Relaxed structures: Fm-3m YP(100) on R3m MoS2(0001)

5 cells of YP(100) on 9 of MoS2(0001), with [001] along [10-10]; the film is strained by +0.9% and −2.9% in the plane and +0.4% along its normal. The learned potential PET-MAD placed the film on the substrate, for up to three pairs of terminations. DFT then relaxed up to 6 Å on each side of the interface, with the rest of the substrate held and the rest of the film rigid, and the same atoms of each slab alone.

The strained slab of Fm-3m YP(100) alone (25 P and 25 Y atoms), relaxed in r2SCAN+rVV10:
50
Lattice="0 5.5037 0 -14.299 -2.7519 0 0 0 25.6" pbc="T T F"
P -13.977 -0.499 7.093
P -8.257 -0.498 7.093
P -11.117 2.253 7.093
P -5.398 2.253 7.093
P -2.538 5.005 7.093
Y -11.118 -0.499 7.216
Y -5.398 -0.499 7.216
Y -13.978 2.252 7.216
Y -8.258 2.252 7.216
Y -2.539 2.252 7.216
Y -13.979 -0.5 9.951
P -11.121 -0.498 9.976
Y -8.259 -0.5 9.951
P -5.401 -0.498 9.976
P -13.98 2.254 9.976
Y -11.119 2.252 9.951
P -8.261 2.254 9.976
Y -5.4 2.252 9.951
P -2.541 2.254 9.976
Y -2.54 5.003 9.951
P -13.978 -0.501 12.801
Y -11.118 -0.501 12.801
P -8.259 -0.501 12.801
Y -5.399 -0.501 12.801
Y -13.978 2.251 12.801
P -11.118 2.251 12.801
Y -8.259 2.251 12.801
P -5.399 2.251 12.801
Y -2.539 2.251 12.801
P -2.539 5.003 12.801
Y -13.976 -0.5 15.649
P -11.119 -0.498 15.624
Y -8.257 -0.5 15.649
P -5.4 -0.498 15.624
P -13.979 2.254 15.624
Y -11.117 2.252 15.649
P -8.26 2.254 15.624
Y -5.397 2.252 15.649
P -2.54 2.254 15.624
Y -2.537 5.004 15.649
Y -11.117 -0.499 18.384
Y -5.397 -0.499 18.384
Y -13.976 2.253 18.384
Y -8.257 2.253 18.384
Y -2.537 2.253 18.384
P -13.975 -0.498 18.507
P -8.256 -0.498 18.507
P -11.116 2.254 18.507
P -5.396 2.254 18.507
P -2.536 5.005 18.507
